Relaxed structures: amorphous Si83La17 oxynitride with 83% N

A learned potential made each cell by melting and quenching, and DFT then relaxed it at 0 K.

A cell of the glass, with its volume free (La7N47O10Si35), relaxed in r2SCAN+rVV10:
99
Lattice="10.8234 0 0 0 10.8234 0 0 0 10.8234" pbc="T T T"
Si 7.902 4.882 0.199
N 6.149 4.46 0.303
N 8.116 6.66 0.308
N 2.991 8.317 0.343
Si 2.398 1.699 0.772
Si 5.444 2.986 0.973
N 3.2 0.252 1.089
N 0.677 9.383 1.244
N 3.725 2.898 1.256
Si 2.423 9.571 1.35
N 0.894 1.76 1.57
N 8.655 4.097 1.57
La 1.401 6.487 1.603
N 6.556 8.434 1.871
Si 7.883 7.404 2.003
N 8.923 1.393 2.286
N 6.269 2.828 2.496
Si 8.009 2.787 2.543
N 9.438 7.954 2.612
Si 10.646 9.199 2.727
Si 3.805 0.179 2.807
N 1.947 4.293 2.842
Si 10.781 1.472 2.95
Si 3.19 3.096 2.86
N 2.827 9.562 3.017
N 5.406 0.034 3.059
Si 8.778 4.968 3.115
N 7.623 6.177 3.185
Si 6.169 9.394 3.242
O 3.198 1.598 3.544
N 10.39 5.45 3.509
N 3.045 6.782 3.484
N 10.361 10.662 3.571
Si 8.663 0.306 3.665
N 0.721 8.089 3.734
O 7.758 9.775 3.781
N 4.208 4.094 3.942
Si 5.785 3.501 3.957
N 8.328 3.617 4.033
Si 0.627 4.097 4.003
Si 2.878 5.253 4.054
Si 10.142 7.114 4.053
Si 2.402 8.269 4.075
N 0.097 2.565 4.185
N 5.646 8.598 4.7
N 8.052 1.12 4.987
N 1.676 4.764 5.248
Si 7.977 2.717 5.478
N 6.289 3.3 5.518
La 6.739 6.435 5.491
N 9.616 7.301 5.645
N 2.629 8.623 5.684
Si 4.327 8.623 5.837
La 6.948 10.232 6.189
O 4.532 10.166 6.54
La 0.322 9.042 6.831
La 4.393 2.98 6.912
Si 1.654 4.853 6.913
N 8.265 5.24 6.942
N 4.922 7.437 6.861
N 8.58 2.656 7.09
Si 9.511 6.367 7.109
O 3.248 5.348 7.21
N 9.045 10.383 7.498
N 0.418 5.84 7.63
O 2.709 0.867 7.697
N 1.892 3.399 7.835
Si 9.199 1.248 7.851
Si 4.141 0.026 7.964
Si 3.981 6.654 7.98
N 5.379 1.123 8.136
Si 8.071 4.025 8.096
N 9.134 7.49 8.278
Si 1.486 1.776 8.401
N 10.719 1.483 8.466
N 6.402 3.545 8.528
N 2.496 7.364 8.63
O 6.839 9.455 8.968
Si 1.093 6.444 9.11
O 3.909 9.678 9.063
Si 8.309 10.102 9.084
Si 6.482 1.834 9.204
N 5.057 6.208 9.22
N 8.092 1.097 9.299
N 1.151 9.652 9.284
O 4.054 3.766 9.414
Si 2.441 3.769 9.457
Si 5.468 4.653 9.563
Si 2.585 8.799 9.568
N 8.734 4.226 9.676
Si 9.165 7.46 9.933
N 1.954 2.247 10.028
O 1.723 5.129 10.039
N 0.105 7.234 10.3
N 9.228 9.241 10.296
Si 0.11 9.083 10.466
La 5.618 8.246 10.559
La 9.988 2.304 10.714
O 5.927 1.826 10.753

A cell of the glass, with its volume free (La7N47O10Si35), relaxed in r2SCAN+rVV10:
99
Lattice="10.6334 0 0 0 10.6334 0 0 0 10.6334" pbc="T T T"
O 2.659 0.376 0.036
N 8.726 8.543 0.041
La 5.211 3.705 0.058
Si 1.908 1.78 0.217
N 1.746 5.651 0.326
O 2.881 3.11 0.442
Si 8.254 4.327 0.447
La 9.902 0.249 0.723
O 0.672 8.69 0.746
Si 6.178 0.081 0.756
N 9.757 5.085 0.852
N 4.546 7.728 1.16
Si 2.404 4.479 1.343
O 5.236 1.254 1.526
N 0.962 1.5 1.557
N 7.175 3.662 1.645
Si 8.129 8.556 1.726
N 6.591 9.469 1.879
La 2.041 7.593 2.125
O 8.482 1.4 2.327
N 3.793 4.792 2.307
N 1.203 4.005 2.433
Si 10.395 4.984 2.496
Si 5.107 8.644 2.516
O 9.276 9.495 2.465
N 7.964 7.164 2.606
La 6.133 5.743 2.741
Si 8.082 2.877 2.806
Si 4.305 0.895 2.919
Si 1.398 2.337 2.91
N 3.817 9.822 3.048
N 3.148 2.174 3.239
N 9.355 3.896 3.261
N 10.511 6.421 3.425
Si 3.561 3.818 3.725
N 5.238 7.614 3.883
Si 8.968 6.983 3.962
N 5.535 0.982 4.094
La 8.909 0.23 4.253
N 0.607 2.061 4.407
O 5.074 3.735 4.47
N 7.628 2.801 4.581
N 2.444 7.667 4.719
Si 3.165 9.28 4.676
Si 8.838 4.122 4.847
Si 5.986 2.429 4.932
N 2.399 4.469 4.897
N 7.996 5.63 4.894
N 9.013 8.342 5.13
N 1.912 10.245 5.18
Si 1.067 3.429 5.457
Si 5.532 0.073 5.575
Si 2.525 6.115 5.558
Si 5.128 7.671 5.585
O 7.082 10.127 5.617
Si 1.06 0.925 5.701
N 4.522 9.346 5.804
N 10.175 4.132 5.966
La 0.527 8.424 6.192
N 4.135 6.274 6.328
Si 7.808 8.797 6.287
N 10.275 0.201 6.358
N 5.624 1.604 6.417
N 6.667 7.575 6.369
Si 7.536 6.092 6.489
N 1.657 2.288 6.621
N 1.252 6.117 6.747
Si 10.413 5.343 7.23
O 9.027 6.271 7.215
N 6.521 5.228 7.541
Si 4.775 5.108 7.554
N 3.965 3.514 7.809
N 8.271 9.451 7.846
Si 5.038 2.093 7.921
Si 9.683 10.531 7.895
Si 2.519 2.371 8.06
N 3.665 1.11 8.391
O 9.165 1.511 8.361
N 10.514 4.494 8.742
La 2.531 6.742 8.837
N 6.286 2.341 9.017
Si 10.213 2.867 9.131
N 10.632 9.827 9.062
N 4.684 5.723 9.188
Si 6.359 6.168 9.172
N 3.426 8.747 9.201
N 1.184 2.213 9.324
N 0.094 6.982 9.29
Si 7.762 1.747 9.44
N 6.345 7.92 9.396
Si 7.626 9.105 9.452
Si 3.631 10.416 9.503
Si 10.397 8.419 10.032
N 7.553 0.225 10.242
N 8.857 2.86 10.234
Si 0.149 5.569 10.205
Si 4.848 8.411 10.222
N 5.106 10.122 10.272
N 7.125 5.309 10.354

A cell of the glass, with its volume free (La7N49O9Si36), relaxed in r2SCAN+rVV10:
101
Lattice="10.7402 0 0 0 10.7402 0 0 0 10.7402" pbc="T T T"
Si 3.969 8.52 0.009
Si 6.197 3.036 0.228
N 1.576 3.203 0.227
N 7.915 7.405 0.448
O 4.415 10.018 0.475
N 6.151 1.407 0.694
O 4.688 3.675 0.679
N 7.319 4.023 0.975
Si 4.899 0.58 1.419
O 3.519 7.712 1.411
N 1.418 9.548 1.434
Si 0.681 2.746 1.637
N 9.675 2.986 1.721
La 2.31 5.462 1.707
N 3.337 1.292 1.766
N 0.376 1.057 1.884
O 9.224 5.595 1.929
Si 8.239 6.937 2.031
Si 8.455 4.171 2.16
Si 2.36 8.475 2.305
N 8.454 0.269 2.465
Si 9.627 1.49 2.629
N 9.44 7.993 2.728
Si 1.267 10.578 2.874
N 5.484 10.588 2.868
N 1.445 7.203 2.974
N 1.538 3.305 3.076
Si 2.919 2.017 3.215
N 7.004 6.689 3.231
Si 9.075 9.551 3.309
Si 7.021 0.184 3.518
O 3.669 5.339 3.54
N 2.818 9.513 3.589
Si 0.121 7.923 3.793
N 10.727 9.769 3.821
N 8.094 4.168 3.953
Si 4.464 9.774 4.012
N 4.274 2.605 4.127
N 1.752 1.098 4.161
N 7.61 9.445 4.205
N 9.745 2.002 4.251
Si 0.656 2.449 4.479
Si 4.263 4.254 4.529
Si 6.714 7.965 4.473
N 6.948 1.589 4.565
Si 7.177 5.543 4.553
N 5.044 8.301 4.604
Si 8.27 2.712 4.916
Si 5.327 1.682 5.185
N 5.742 4.769 5.277
La 2.979 7.058 5.267
N 4.637 0.137 5.383
N 0.462 7.629 5.421
N 7.408 6.885 5.659
La 1.161 10.258 6.012
N 0.653 3.025 6.087
N 3.424 4.319 6.108
N 8.415 2.863 6.659
Si 4.612 9.823 6.744
Si 2.164 3.338 6.84
Si 5.063 4.301 6.782
N 3.153 9.025 6.849
N 5.488 2.513 6.919
O 2.866 1.821 7.017
Si 10.415 7.637 6.962
N 9.019 8.826 7.125
N 10.256 0.716 7.153
Si 8.105 7.277 7.207
O 6.062 9.115 7.154
Si 10.062 2.391 7.263
N 9.52 6.286 7.437
Si 7.178 2.265 7.801
Si 4.199 1.679 8.02
N 0.779 8.331 8.029
Si 9.234 10.345 7.957
N 7.609 0.568 8.059
N 3.008 6.664 8.099
N 4.779 0.121 8.159
O 5.241 5.12 8.155
Si 2.427 8.304 8.219
N 1.759 4.075 8.28
Si 6.351 10.202 8.384
N 7.237 6.952 8.598
N 10.069 2.92 8.933
Si 1.97 5.607 8.993
Si 4.383 6.167 9.114
N 6.917 3.007 9.294
N 3.682 2.212 9.466
Si 0.603 3.811 9.538
La 8.49 5.143 9.485
N 9.747 10.226 9.611
N 2.629 8.833 9.796
O 6.782 9.457 9.756
N 0.534 5.551 9.96
N 5.091 7.43 10.034
Si 6.822 7.794 9.963
N 3.301 5.211 10.094
Si 3.406 3.495 10.422
La 10.541 8.264 10.374
La 2.061 0.396 10.485
La 8.442 1.152 10.551

A cell of the glass, with its volume free (La8N48O10Si35), relaxed in r2SCAN+rVV10:
101
Lattice="10.8135 0 0 0 10.8135 0 0 0 10.8135" pbc="T T T"
O 9.756 2.091 0.11
N 4.433 2.528 0.189
N 6.914 2.283 0.34
Si 5.905 7.704 0.325
N 8.859 7.927 0.504
N 4.239 8.159 0.54
N 4.881 10.798 0.736
Si 0.942 9.237 0.812
Si 8.38 2.518 1.02
N 10.673 5.843 0.971
N 2.723 5.874 0.953
N 8.315 4.198 1.299
La 5.882 4.277 1.264
N 10.714 10.559 1.328
Si 1.395 6.499 1.712
La 2.765 1.315 1.77
N 6.548 7.682 1.872
Si 9.475 5.083 2.133
Si 8.218 7.804 2.118
N 1.281 8.286 2.189
N 8.614 1.437 2.34
Si 9.496 10.764 2.654
N 10.279 3.689 2.996
N 8.651 9.297 2.975
La 5.555 9.737 3.025
N 8.851 6.434 3.053
N 1.26 5.736 3.231
N 3.171 10.437 3.256
Si 2.161 9.138 3.534
N 2.519 3.269 3.626
Si 0.962 4.136 3.648
Si 9.32 2.28 3.68
N 5.598 3.688 3.891
N 10.293 0.803 3.982
N 3.1 7.808 4.011
Si 4.019 4.014 4.447
Si 2.266 6.371 4.403
O 5.859 0.878 4.452
La 9.731 8.016 4.716
Si 6.413 2.371 4.807
N 8.138 2.776 4.82
N 3.767 5.674 4.934
N 1.094 9.429 5.008
N 5.773 8.055 5.156
Si 4.217 7.431 5.262
Si 0.307 0.251 5.395
Si 2.046 2.757 5.351
N 0.833 3.975 5.363
La 7.336 5.155 5.419
N 1.655 1.218 5.686
N 1.114 6.702 5.667
N 3.635 3.059 5.869
Si 1.456 8.267 6.336
La 3.662 0.25 6.364
N 6.188 2.776 6.512
Si 0.551 5.234 6.471
N 9.964 0.128 6.64
O 9.698 5.451 6.643
N 8.186 7.635 6.571
N 3.22 8.244 6.611
Si 6.578 8.214 6.668
Si 4.72 3.275 7.173
O 6.416 9.784 7.303
N 0.118 8.449 7.401
La 8.221 1.81 7.539
N 4.545 4.845 7.842
N 1.406 4.932 7.849
N 5.532 7.371 7.777
N 7.259 5.211 7.944
Si 9.361 7.71 7.87
Si 10.299 10 7.993
O 2.096 10.625 7.976
Si 8.903 5.032 8.196
Si 3.963 8.033 8.154
O 4.05 2.221 8.284
Si 2.927 5.275 8.41
N 9.45 3.495 8.482
Si 5.821 5.84 8.543
N 8.964 9.14 8.713
Si 5.929 9.888 8.887
N 4.266 9.536 8.98
N 9.6 6.414 9.056
N 3.118 6.867 9.07
O 6.148 0.666 9.236
N 10.78 0.109 9.367
Si 1.659 0.309 9.436
Si 3.377 2.686 9.737
O 2.909 4.25 9.712
La 0.402 3.873 9.919
N 1.937 1.869 10.012
N 6.637 8.829 10.035
Si 8.269 9.118 10.242
N 5.466 6.144 10.323
O 0.499 8.103 10.493
Si 10.087 6.998 10.626
Si 3.682 6.668 10.701
Si 3.887 9.677 10.718
Si 9.961 0.475 10.784
Si 5.648 1.311 10.763
N 2.216 10.093 10.801
O 8.459 10.657 10.764

A cell of the glass, with its volume free (La7N47O10Si35), relaxed in r2SCAN+rVV10:
99
Lattice="10.5884 0 0 0 10.5884 0 0 0 10.5884" pbc="T T T"
Si 1.731 5.963 0.036
Si 1.916 0.947 0.08
N 7.916 6.539 0.091
N 1.619 9.784 0.181
N 0.679 2.165 0.346
N 3.237 7.027 0.257
N 5.188 4.838 0.355
Si 7.009 4.913 0.407
Si 4.674 0.535 0.459
Si 3.107 8.75 0.607
Si 7.118 8.018 0.655
N 2.48 4.445 0.819
N 0.156 6.202 0.959
N 3.217 1.132 1.17
N 5.749 7.313 1.249
Si 3.969 4.528 1.601
O 10.188 0.444 1.95
O 7.968 8.627 1.873
O 5.372 10.564 1.888
Si 0.05 2.035 1.987
La 7.81 0.617 2.077
N 9.115 2.76 2.311
N 7.071 4.767 2.272
N 3.366 8.797 2.383
N 4.331 3.154 2.59
N 4.265 5.85 2.636
Si 3.035 1.951 2.665
Si 5.955 6.315 2.665
Si 0.096 6.353 2.708
N 1.409 2.211 3.043
Si 8.669 4.166 3.112
Si 4.39 9.999 3.116
N 1.565 6.964 3.154
Si 3.194 7.108 3.207
La 0.607 9.384 3.214
O 10.171 4.889 3.287
Si 8.169 8.236 3.435
Si 5.745 3.468 3.516
N 9.615 7.397 3.564
O 3.597 0.784 3.733
N 6.695 7.317 3.866
N 8.555 9.825 3.904
N 6.561 2.044 3.963
N 5.193 9.575 4.494
N 8.203 4.097 4.776
N 5.566 4.648 4.78
N 3.933 7.064 4.779
O 2.753 4.477 4.879
Si 5.391 7.964 4.905
La 0.833 3.405 5.147
Si 7.739 2.455 5.195
Si 4.012 5.353 5.357
Si 9.077 10.447 5.381
N 9.016 1.507 5.632
N 0.116 9.819 5.608
La 5.029 1 5.836
Si 6.921 4.551 5.918
La 9.623 7.411 6.321
O 7.901 9.639 6.281
N 5.831 7.761 6.513
N 6.838 2.95 6.663
O 3.592 2.537 6.95
Si 1.075 10.398 6.94
N 4.346 5.38 7.023
O 7.484 5.642 7.008
N 1.077 6.42 6.967
O 10.31 4.132 7.099
N 0.888 1.494 7.198
Si 6.827 8.879 7.242
N 2.952 10.581 7.41
Si 4.792 6.881 7.6
Si 2.493 1.649 7.761
Si 1.804 7.589 7.942
N 3.481 7.992 7.926
N 5.7 10.058 7.943
N 0.776 9.093 8.021
Si 0.313 5.306 8.057
La 9.003 2.486 8.156
N 7.941 8.003 8.202
Si 4.016 9.577 8.374
La 5.099 3.685 8.626
Si 7.653 6.089 8.723
N 8.294 0.289 8.803
N 9.493 6.035 8.762
N 5.699 6.627 9.04
Si 6.625 0.166 9.322
N 1.315 4.719 9.311
Si 8.458 9.239 9.319
N 2.621 2.054 9.417
N 7.425 4.315 9.458
N 1.221 7.261 9.541
Si 0.648 8.845 9.725
N 5.803 1.397 10.134
N 4.136 9.711 10.148
Si 1.746 3.379 10.24
Si 9.679 6.776 10.32
N 9.674 8.568 10.277
N 7.035 9.396 10.322
Si 4.864 6.54 10.555

A cell of the glass, with its volume free (La7N47O10Si35), relaxed in r2SCAN+rVV10:
99
Lattice="10.6586 0 0 0 10.6586 0 0 0 10.6586" pbc="T T T"
N 0.91 10.004 0.373
Si 3.209 2.78 0.503
N 5.897 5.064 0.493
N 6.254 0.275 0.622
N 3.65 9.42 0.559
Si 6.037 2.017 0.747
N 10.213 7.524 0.741
Si 2.397 0.001 0.919
O 10.365 3.196 0.852
N 8.636 5.211 0.921
N 2.283 6.831 0.89
N 4.603 2.531 1.44
Si 0.131 8.996 1.43
Si 5.257 9.511 1.37
Si 7.123 4.583 1.507
N 6.108 8.024 1.48
O 7.243 2.875 1.623
O 2.263 3.714 1.551
Si 9.537 6.408 1.86
Si 0.679 3.826 2.013
O 9.631 9.767 2.312
N 0.345 5.544 2.475
N 2.34 0.447 2.606
Si 1.754 6.806 2.563
Si 6.766 7.132 2.794
N 1.152 8.446 2.764
N 8.543 7.336 2.921
O 5.017 10.064 2.918
La 8.741 1.434 3.07
N 6.856 5.323 3.072
N 0.345 2.777 3.27
La 4.375 4.044 3.333
Si 8.917 8.907 3.597
Si 1.781 9.796 3.636
Si 1.585 1.685 3.7
N 7.607 9.94 3.791
N 2.575 6.245 3.962
Si 6.059 9.459 4.02
N 5.979 7.706 4.178
N 0.854 0.348 4.479
N 8.229 3.311 4.507
N 2.525 2.77 4.658
Si 7.606 4.857 4.674
N 2.866 9.021 4.74
N 5.202 2.428 4.96
La 0.657 4.618 5.01
N 9.863 9.013 5.025
Si 2.705 7.36 5.278
O 8.832 5.741 5.469
N 8.936 0.918 5.561
Si 10.326 10.651 5.605
Si 3.685 2.152 5.742
N 5.458 9.596 5.68
Si 3.84 10.002 5.678
N 6.282 4.86 5.819
Si 5.548 7.791 5.827
Si 8.53 2.476 5.957
Si 5.776 3.256 6.336
N 4.053 7.16 6.348
N 1.309 7.363 6.31
N 3.32 0.644 6.474
Si 10.629 8.467 6.511
O 9.938 3.107 6.585
N 6.605 7.426 7.049
N 7.23 2.595 7.142
La 7.873 9.623 7.083
N 0.139 10.088 7.143
N 4.145 3.095 7.163
Si 9.166 6.143 7.175
Si 6.652 5.725 7.288
N 9.459 7.749 7.442
N 0.054 5.363 7.479
N 2.707 5.467 7.829
Si 1.344 6.49 7.825
Si 10.585 3.721 7.974
Si 4.116 6.456 8
N 1.414 2.982 8.22
Si 2.894 3.815 8.233
N 8.027 5.449 8.166
N 5.386 5.292 8.37
O 6.075 10.334 8.65
La 4.251 0.961 8.753
Si 7.77 2.463 8.809
N 9.319 3.352 9.141
La 0.215 0.764 9.211
N 1.533 7.528 9.219
N 8.354 0.927 9.25
N 4.311 7.536 9.284
N 6.293 2.73 9.749
N 3.699 3.674 9.772
Si 5.339 4.257 9.785
La 6.804 7.122 9.887
O 7.962 9.079 9.865
Si 7.212 10.489 9.864
O 0.268 5.277 10.184
Si 3.086 7.901 10.347
N 2.555 1.348 10.55
Si 9.665 4.293 10.512
Si 0.844 6.768 10.549
